Relaxed structures: Pm-3m ErMg(100) on Pm-3m SrZrO3(100)

5 cells of ErMg(100) on 4 of SrZrO3(100), with [02-1] along [010]; the film is strained by −1.2% and −1.2% in the plane and +1.7% along its normal. The learned potential PET-MAD placed the film on the substrate, for up to three pairs of terminations. DFT then relaxed up to 6 Å on each side of the interface, with the rest of the substrate held and the rest of the film rigid, and the same atoms of each slab alone.

The interface (20 Er, 20 Mg, 60 O, 20 Sr and 20 Zr atoms), relaxed in r2SCAN+rVV10:
140
Lattice="8.2797 0 0 0 8.2797 0 0 0 48" pbc="T T F"
O 2.052 2.053 6.675
O 6.191 2.053 6.675
O 2.052 6.193 6.675
O 6.191 6.193 6.675
Sr 0.012 0.011 6.986
Sr 4.152 0.011 6.986
Sr 0.012 4.151 6.986
Sr 4.152 4.151 6.986
Zr 2.069 2.069 8.7
Zr 6.209 2.069 8.7
Zr 2.069 6.209 8.7
Zr 6.209 6.209 8.7
O 4.137 2.063 8.757
O 8.277 2.063 8.757
O 2.067 4.137 8.757
O 6.207 4.137 8.757
O 4.137 6.203 8.757
O 8.277 6.203 8.757
O 2.067 8.277 8.757
O 6.207 8.277 8.757
O 2.069 2.069 10.832
O 6.209 2.069 10.832
O 2.069 6.209 10.832
O 6.209 6.209 10.832
Sr 0 4.137 10.893
Sr 4.14 4.137 10.893
Sr 0 8.277 10.893
Sr 4.14 8.277 10.893
O 2.07 0 12.888
O 6.21 0 12.888
O 0 2.07 12.888
Zr 2.07 2.07 12.888
O 4.14 2.07 12.888
Zr 6.21 2.07 12.888
O 2.07 4.14 12.888
O 6.21 4.14 12.888
O 0 6.21 12.888
Zr 2.07 6.21 12.888
O 4.14 6.21 12.888
Zr 6.21 6.21 12.888
Sr 0 0 14.958
Sr 4.14 0 14.958
O 2.07 2.07 14.958
O 6.21 2.07 14.958
Sr 0 4.14 14.958
Sr 4.14 4.14 14.958
O 2.07 6.21 14.958
O 6.21 6.21 14.958
O 2.07 0 17.028
O 6.21 0 17.028
O 0 2.07 17.028
Zr 2.07 2.07 17.028
O 4.14 2.07 17.028
Zr 6.21 2.07 17.028
O 2.07 4.14 17.028
O 6.21 4.14 17.028
O 0 6.21 17.028
Zr 2.07 6.21 17.028
O 4.14 6.21 17.028
Zr 6.21 6.21 17.028
Sr 0 0 19.098
Sr 4.14 0 19.098
O 2.07 2.07 19.098
O 6.21 2.07 19.098
Sr 0 4.14 19.098
Sr 4.14 4.14 19.098
O 2.07 6.21 19.098
O 6.21 6.21 19.098
O 8.278 1.608 20.952
O 5.752 0.017 21.121
Zr 2.048 2.052 21.133
O 1.632 4.129 21.128
O 8.26 6.661 21.143
Zr 6.255 2.049 21.167
O 4.129 5.807 21.197
Zr 2.048 6.191 21.159
Zr 6.219 6.232 21.183
O 2.494 8.266 21.181
O 4.143 2.457 21.251
O 6.605 4.162 21.264
Sr 4.147 8.202 23.124
O 1.652 2.047 23.157
O 6.689 2.007 23.221
Sr 0.046 4.05 23.248
Sr 4.167 4.12 23.158
O 1.904 6.151 23.23
Sr 0.038 8.278 23.213
O 6.166 6.483 23.306
O 4.228 1.94 24.502
Zr 2.3 1.953 25.091
O 2.609 4.068 25.214
O 5.663 4.219 25.217
O 2.168 8.182 25.183
Zr 6.255 2.218 25.252
Zr 1.929 6.025 25.31
Zr 6.016 6.33 25.42
O 0.126 2.459 25.498
O 8.141 5.918 25.506
O 6.17 0.144 25.634
O 3.985 6.325 25.915
Er 4.122 4.206 26.977
Er 2.931 7.843 27.43
Er 0.618 2.642 27.649
Er 8.079 5.971 27.806
Er 6.182 0.514 27.878
Mg 3.546 1.945 29.386
Mg 6.506 3.422 29.355
Mg 2.192 5.088 29.425
Mg 5.211 6.356 29.414
Mg 0.473 0.115 29.605
Er 6.084 0.837 31.363
Er 1.01 2.651 31.36
Er 7.765 5.856 31.394
Er 2.864 7.582 31.392
Er 4.397 4.171 31.559
Mg 0.286 0.076 33.278
Mg 3.598 1.732 33.278
Mg 6.91 3.388 33.278
Mg 1.942 5.044 33.278
Mg 5.254 6.7 33.278
Er 6.082 0.904 35.184
Er 1.114 2.56 35.184
Er 4.426 4.216 35.184
Er 7.738 5.872 35.184
Er 2.77 7.528 35.184
Mg 0.289 0.076 37.12
Mg 3.601 1.732 37.12
Mg 6.912 3.388 37.12
Mg 1.945 5.044 37.12
Mg 5.256 6.7 37.12
Er 6.083 0.903 39.092
Er 1.115 2.559 39.092
Er 4.427 4.215 39.092
Er 7.739 5.871 39.092
Er 2.771 7.527 39.092
Mg 0.289 0.075 41.109
Mg 3.601 1.731 41.109
Mg 6.913 3.387 41.109
Mg 1.945 5.043 41.109
Mg 5.257 6.699 41.109

The strained slab of Pm-3m ErMg(100) alone (20 Er and 20 Mg atoms), relaxed in r2SCAN+rVV10:
40
Lattice="8.2797 0 0 0 8.2797 0 0 0 26.88" pbc="T T F"
Er 6.032 0.885 6.927
Er 1.064 2.541 6.927
Er 4.376 4.197 6.927
Er 7.688 5.853 6.927
Er 2.72 7.508 6.927
Mg 0.236 0.057 8.717
Mg 3.548 1.713 8.717
Mg 6.86 3.369 8.717
Mg 1.892 5.025 8.717
Mg 5.204 6.681 8.717
Er 6.032 0.885 10.558
Er 1.064 2.541 10.558
Er 4.376 4.197 10.558
Er 7.688 5.853 10.558
Er 2.72 7.509 10.558
Mg 0.236 0.057 12.437
Mg 3.548 1.713 12.437
Mg 6.86 3.369 12.437
Mg 1.892 5.025 12.437
Mg 5.204 6.681 12.437
Er 6.032 0.885 14.342
Er 1.064 2.541 14.342
Er 4.376 4.197 14.342
Er 7.688 5.853 14.342
Er 2.72 7.508 14.342
Mg 0.239 0.056 16.279
Mg 3.551 1.712 16.279
Mg 6.863 3.368 16.279
Mg 1.895 5.024 16.279
Mg 5.207 6.68 16.279
Er 6.033 0.883 18.251
Er 1.065 2.539 18.251
Er 4.377 4.195 18.251
Er 7.689 5.851 18.251
Er 2.721 7.507 18.251
Mg 0.239 0.056 20.267
Mg 3.551 1.712 20.267
Mg 6.863 3.368 20.267
Mg 1.895 5.023 20.267
Mg 5.207 6.679 20.267

The interface (20 Er, 20 Mg, 60 O, 20 Sr and 20 Zr atoms), relaxed in r2SCAN+rVV10:
140
Lattice="8.2797 0 0 0 8.2797 0 0 0 48" pbc="T T F"
O 0.002 2.064 6.567
Zr 2.068 2.065 6.553
O 4.141 2.064 6.567
Zr 6.207 2.065 6.553
O 2.075 4.136 6.566
O 6.215 4.136 6.566
O 0.002 6.204 6.567
Zr 2.068 6.205 6.553
O 4.141 6.204 6.567
Zr 6.207 6.205 6.553
O 2.075 8.276 6.566
O 6.215 8.276 6.566
Sr 4.132 4.134 8.387
Sr 8.272 4.134 8.387
Sr 4.132 8.274 8.387
Sr 8.272 8.274 8.387
O 2.075 2.068 8.507
O 6.215 2.068 8.507
O 2.075 6.208 8.507
O 6.215 6.208 8.507
O 0.004 2.07 10.593
Zr 2.071 2.069 10.599
O 4.144 2.07 10.593
Zr 6.21 2.069 10.599
O 2.084 4.139 10.595
O 6.224 4.139 10.595
O 0.004 6.21 10.593
Zr 2.071 6.209 10.599
O 4.144 6.21 10.593
Zr 6.21 6.209 10.599
O 2.084 8.279 10.595
O 6.224 8.279 10.595
Sr 0 0 12.644
Sr 4.14 0 12.644
O 2.07 2.07 12.644
O 6.21 2.07 12.644
Sr 0 4.14 12.644
Sr 4.14 4.14 12.644
O 2.07 6.21 12.644
O 6.21 6.21 12.644
O 2.07 0 14.714
O 6.21 0 14.714
O 0 2.07 14.714
Zr 2.07 2.07 14.714
O 4.14 2.07 14.714
Zr 6.21 2.07 14.714
O 2.07 4.14 14.714
O 6.21 4.14 14.714
O 0 6.21 14.714
Zr 2.07 6.21 14.714
O 4.14 6.21 14.714
Zr 6.21 6.21 14.714
Sr 0 0 16.784
Sr 4.14 0 16.784
O 2.07 2.07 16.784
O 6.21 2.07 16.784
Sr 0 4.14 16.784
Sr 4.14 4.14 16.784
O 2.07 6.21 16.784
O 6.21 6.21 16.784
O 2.07 0 18.854
O 6.21 0 18.854
O 0 2.07 18.854
Zr 2.07 2.07 18.854
O 4.14 2.07 18.854
Zr 6.21 2.07 18.854
O 2.07 4.14 18.854
O 6.21 4.14 18.854
O 0 6.21 18.854
Zr 2.07 6.21 18.854
O 4.14 6.21 18.854
Zr 6.21 6.21 18.854
Sr 8.254 0.013 20.846
Sr 4.217 0.034 20.9
O 6.299 1.913 20.936
O 2.023 2.07 20.931
Sr 0.078 4.101 20.856
Sr 4.097 4.137 20.87
O 1.938 6.126 20.926
O 6.218 6.46 20.93
O 6.588 4.184 22.737
O 4.17 2.474 22.794
O 4.114 5.832 22.814
O 2.45 8.24 22.937
Zr 2.103 2.038 23.01
Zr 6.206 2.105 23.009
O 1.713 4.1 22.987
Zr 2.055 6.185 22.986
Zr 6.165 6.228 22.974
O 0.027 1.739 23.077
O 8.251 6.523 23.108
O 5.841 0.041 23.18
Sr 8.18 4.246 24.737
Sr 4.105 4.13 24.799
Sr 8.257 0.007 24.895
Sr 4.026 8.124 24.964
O 2.492 1.93 25.067
O 6.224 2.548 25.068
O 2.186 6.06 25.09
O 5.908 6.055 25.07
Er 2.37 2.011 27.207
Er 6.465 2.543 27.221
Er 1.844 5.73 27.228
Er 5.896 6.28 27.218
Er 0.009 8.26 28.365
Mg 4.16 4.131 29.192
Mg 5.492 0.7 29.525
Mg 2.834 7.602 29.474
Mg 7.602 5.471 29.626
Mg 0.681 2.759 29.661
Er 3.216 1.747 31.513
Er 6.502 3.196 31.53
Er 1.801 5.085 31.501
Er 5.077 6.527 31.513
Er 0.007 8.268 31.538
Mg 5.803 0.823 33.385
Mg 0.835 2.479 33.385
Mg 4.147 4.135 33.385
Mg 7.459 5.791 33.385
Mg 2.491 7.447 33.385
Er 3.319 1.651 35.291
Er 6.631 3.307 35.291
Er 1.663 4.963 35.291
Er 4.975 6.619 35.291
Er 0.007 8.275 35.291
Mg 5.806 0.823 37.227
Mg 0.838 2.479 37.227
Mg 4.15 4.135 37.227
Mg 7.462 5.79 37.227
Mg 2.494 7.446 37.227
Er 3.32 1.649 39.199
Er 6.632 3.305 39.199
Er 1.664 4.961 39.199
Er 4.976 6.617 39.199
Er 0.008 8.273 39.199
Mg 5.806 0.822 41.216
Mg 0.838 2.478 41.216
Mg 4.15 4.134 41.216
Mg 7.462 5.79 41.216
Mg 2.494 7.446 41.216

The interface (20 Er, 20 Mg, 60 O, 20 Sr and 20 Zr atoms), relaxed in r2SCAN+rVV10:
140
Lattice="8.2797 0 0 0 8.2797 0 0 0 48" pbc="T T F"
O 0.002 2.064 6.739
Zr 2.068 2.065 6.726
O 4.141 2.064 6.739
Zr 6.207 2.065 6.726
O 2.075 4.136 6.738
O 6.215 4.136 6.738
O 0.002 6.204 6.739
Zr 2.068 6.205 6.726
O 4.141 6.204 6.739
Zr 6.207 6.205 6.726
O 2.075 8.276 6.738
O 6.215 8.276 6.738
Sr 4.132 4.134 8.56
Sr 8.272 4.134 8.56
Sr 4.132 8.274 8.56
Sr 8.272 8.274 8.56
O 2.075 2.068 8.679
O 6.215 2.068 8.679
O 2.075 6.208 8.679
O 6.215 6.208 8.679
O 0.004 2.07 10.766
Zr 2.071 2.069 10.771
O 4.144 2.07 10.766
Zr 6.21 2.069 10.771
O 2.084 4.139 10.768
O 6.224 4.139 10.768
O 0.004 6.21 10.766
Zr 2.071 6.209 10.771
O 4.144 6.21 10.766
Zr 6.21 6.209 10.771
O 2.084 8.279 10.768
O 6.224 8.279 10.768
Sr 0 0 12.817
Sr 4.14 0 12.817
O 2.07 2.07 12.817
O 6.21 2.07 12.817
Sr 0 4.14 12.817
Sr 4.14 4.14 12.817
O 2.07 6.21 12.817
O 6.21 6.21 12.817
O 2.07 0 14.887
O 6.21 0 14.887
O 0 2.07 14.887
Zr 2.07 2.07 14.887
O 4.14 2.07 14.887
Zr 6.21 2.07 14.887
O 2.07 4.14 14.887
O 6.21 4.14 14.887
O 0 6.21 14.887
Zr 2.07 6.21 14.887
O 4.14 6.21 14.887
Zr 6.21 6.21 14.887
Sr 0 0 16.957
Sr 4.14 0 16.957
O 2.07 2.07 16.957
O 6.21 2.07 16.957
Sr 0 4.14 16.957
Sr 4.14 4.14 16.957
O 2.07 6.21 16.957
O 6.21 6.21 16.957
O 2.07 0 19.026
O 6.21 0 19.026
O 0 2.07 19.026
Zr 2.07 2.07 19.026
O 4.14 2.07 19.026
Zr 6.21 2.07 19.026
O 2.07 4.14 19.026
O 6.21 4.14 19.026
O 0 6.21 19.026
Zr 2.07 6.21 19.026
O 4.14 6.21 19.026
Zr 6.21 6.21 19.026
Sr 8.264 0.093 21.027
Sr 0.094 4.059 21.038
Sr 4.126 4.246 21.041
Sr 4.191 0.022 21.061
O 6.381 1.92 21.102
O 1.92 2.048 21.105
O 2.153 6.059 21.094
O 5.978 6.389 21.088
O 4.165 2.503 22.887
O 6.639 4.189 22.885
O 8.251 6.63 22.95
Zr 6.184 6.201 23.131
O 2.47 8.235 23.09
Zr 2.107 2.025 23.198
Zr 6.19 2.11 23.179
O 1.684 4.095 23.197
Zr 2.024 6.172 23.157
O 4.107 5.842 23.275
O 5.833 0.048 23.352
O 0.027 1.715 23.356
Sr 4.065 4.052 25.046
Sr 8.168 4.159 24.998
Sr 8.208 8.092 24.979
Sr 4.021 8.12 25.115
O 2.588 1.93 25.203
O 6.121 2.608 25.176
O 6.326 6.126 25.193
O 1.763 6.167 25.218
Mg 2.499 1.952 27.219
Mg 6.266 2.556 27.167
Mg 1.753 5.864 27.24
Mg 6.011 6.244 27.164
Mg 8.208 0.231 28.1
Er 4.079 4.331 29.333
Er 0.62 2.893 29.517
Er 5.578 0.847 29.627
Er 2.475 7.719 29.69
Er 7.498 5.973 29.809
Mg 8.203 0.296 31.434
Mg 3.184 1.968 31.461
Mg 6.448 3.469 31.484
Mg 1.704 5.159 31.495
Mg 4.875 6.716 31.515
Er 5.712 1.037 33.341
Er 0.744 2.693 33.341
Er 4.056 4.349 33.341
Er 7.368 6.005 33.341
Er 2.4 7.66 33.341
Mg 8.196 0.209 35.246
Mg 3.228 1.865 35.246
Mg 6.54 3.521 35.246
Mg 1.572 5.177 35.246
Mg 4.884 6.832 35.246
Er 5.708 1.036 37.206
Er 0.74 2.692 37.206
Er 4.052 4.348 37.206
Er 7.364 6.004 37.206
Er 2.397 7.66 37.206
Mg 8.198 0.211 39.163
Mg 3.23 1.867 39.163
Mg 6.542 3.523 39.163
Mg 1.574 5.179 39.163
Mg 4.886 6.835 39.163
Er 5.713 1.036 41.068
Er 0.745 2.692 41.068
Er 4.057 4.347 41.068
Er 7.369 6.003 41.068
Er 2.401 7.659 41.068

The strained slab of Pm-3m ErMg(100) alone (20 Er and 20 Mg atoms), relaxed in r2SCAN+rVV10:
40
Lattice="8.2797 0 0 0 8.2797 0 0 0 26.88" pbc="T T F"
Mg 8.173 0.195 6.716
Mg 3.206 1.851 6.716
Mg 6.516 3.506 6.716
Mg 1.551 5.163 6.716
Mg 4.861 6.819 6.716
Er 5.69 1.022 8.751
Er 0.722 2.679 8.75
Er 4.034 4.335 8.751
Er 7.345 5.99 8.75
Er 2.377 7.647 8.751
Mg 8.173 0.195 10.664
Mg 3.205 1.851 10.664
Mg 6.517 3.507 10.664
Mg 1.549 5.163 10.664
Mg 4.861 6.819 10.664
Er 5.689 1.023 12.544
Er 0.721 2.679 12.544
Er 4.033 4.335 12.544
Er 7.345 5.991 12.544
Er 2.377 7.647 12.544
Mg 8.173 0.195 14.449
Mg 3.205 1.851 14.449
Mg 6.517 3.507 14.449
Mg 1.549 5.163 14.449
Mg 4.861 6.819 14.449
Er 5.685 1.022 16.408
Er 0.717 2.678 16.408
Er 4.029 4.334 16.408
Er 7.341 5.99 16.408
Er 2.373 7.646 16.408
Mg 8.175 0.197 18.365
Mg 3.207 1.853 18.365
Mg 6.519 3.509 18.365
Mg 1.551 5.165 18.365
Mg 4.863 6.821 18.365
Er 5.69 1.022 20.27
Er 0.722 2.678 20.27
Er 4.034 4.334 20.27
Er 7.346 5.99 20.27
Er 2.378 7.646 20.27
